Relaxed surfaces of ZrAg2 (I4/mmm)

Miller indices refer to the conventional cell with roughly a = 3.5 Å, c = 8.9 Å. A slab's termination, or an adsorbate's site, needn't be the most stable one. Unless it was free, the lattice is the bulk crystal's, which may come from another functional.

A (110) slab (20 Ag and 10 Zr atoms), relaxed in r2SCAN:
30
Lattice="5.0014 0 0 0 9.0685 0 0 0 25.0029" pbc="T T F"
Ag 0 1.563 7.438
Ag 2.501 2.971 7.438
Ag 2.501 6.097 7.438
Ag 0 7.505 7.438
Zr 2.501 0 7.613
Zr 0 4.534 7.613
Zr 0 0 9.896
Zr 2.501 4.534 9.896
Ag 2.501 1.574 10.058
Ag 0 2.96 10.058
Ag 0 6.108 10.058
Ag 2.501 7.494 10.058
Zr 2.501 0 12.501
Ag 0 1.52 12.501
Ag 2.501 3.014 12.501
Zr 0 4.534 12.501
Ag 2.501 6.054 12.501
Ag 0 7.549 12.501
Ag 2.501 1.574 14.945
Ag 0 2.96 14.945
Ag 0 6.108 14.945
Ag 2.501 7.494 14.945
Zr 0 0 15.107
Zr 2.501 4.534 15.107
Zr 2.501 0 17.39
Zr 0 4.534 17.39
Ag 0 1.563 17.565
Ag 2.501 2.971 17.565
Ag 2.501 6.097 17.565
Ag 0 7.505 17.565

A (001) slab (8 Ag and 4 Zr atoms), relaxed in r2SCAN:
12
Lattice="3.5365 0 0 0 3.5365 0 0 0 31.7328" pbc="T T F"
Ag 1.768 1.768 7.419
Zr 0 0 9.012
Ag 1.768 1.768 10.621
Ag 0 0 12.037
Zr 1.768 1.768 13.598
Ag 0 0 15.164
Ag 1.768 1.768 16.567
Zr 0 0 18.133
Ag 1.768 1.768 19.694
Ag 0 0 21.112
Zr 1.768 1.768 22.722
Ag 0 0 24.318

A (103) slab (20 Ag and 10 Zr atoms), relaxed in r2SCAN:
30
Lattice="3.5365 0 0 0 13.9571 0 0 0 24.2728" pbc="T T F"
Ag 0 4.274 7.275
Ag 1.768 11.252 7.275
Ag 1.768 2.097 7.535
Ag 0 9.075 7.535
Zr 1.768 6.692 7.745
Zr 0 13.67 7.745
Zr 1.768 4.3 9.647
Zr 0 11.279 9.647
Ag 0 1.882 9.785
Ag 1.768 8.86 9.785
Ag 0 6.588 10.062
Ag 1.768 13.566 10.062
Ag 0 3.986 12.016
Ag 1.768 10.965 12.016
Zr 1.768 1.602 12.136
Zr 0 8.58 12.136
Ag 1.768 6.196 12.257
Ag 0 13.175 12.257
Ag 1.768 3.595 14.211
Ag 0 10.573 14.211
Ag 0 1.322 14.487
Ag 1.768 8.301 14.487
Zr 0 5.882 14.626
Zr 1.768 12.861 14.626
Zr 0 3.49 16.528
Zr 1.768 10.469 16.528
Ag 1.768 1.107 16.738
Ag 0 8.086 16.738
Ag 1.768 5.909 16.998
Ag 0 12.887 16.998

A (112) slab (20 Ag and 10 Zr atoms), relaxed in r2SCAN:
30
Lattice="5.0014 0 0 0 10.3562 0 0 0 25.2707" pbc="T T F"
Ag 0 2.618 7.631
Ag 0 7.796 7.631
Zr 2.501 3.951 8.429
Zr 2.501 9.129 8.429
Ag 0 0.162 8.9
Ag 0 5.34 8.9
Ag 2.501 1.373 9.625
Ag 2.501 6.551 9.625
Zr 0 2.759 10.405
Zr 0 7.937 10.405
Ag 2.501 4.134 11.237
Ag 2.501 9.312 11.237
Ag 0 0.188 11.883
Ag 0 5.366 11.883
Zr 2.501 1.555 12.635
Zr 2.501 6.733 12.635
Ag 0 2.923 13.387
Ag 0 8.101 13.387
Ag 2.501 4.155 14.033
Ag 2.501 9.333 14.033
Zr 0 0.351 14.865
Zr 0 5.53 14.865
Ag 2.501 1.737 15.646
Ag 2.501 6.916 15.646
Ag 0 2.948 16.371
Ag 0 8.126 16.371
Zr 2.501 4.337 16.842
Zr 2.501 9.515 16.842
Ag 0 0.492 17.639
Ag 0 5.67 17.639
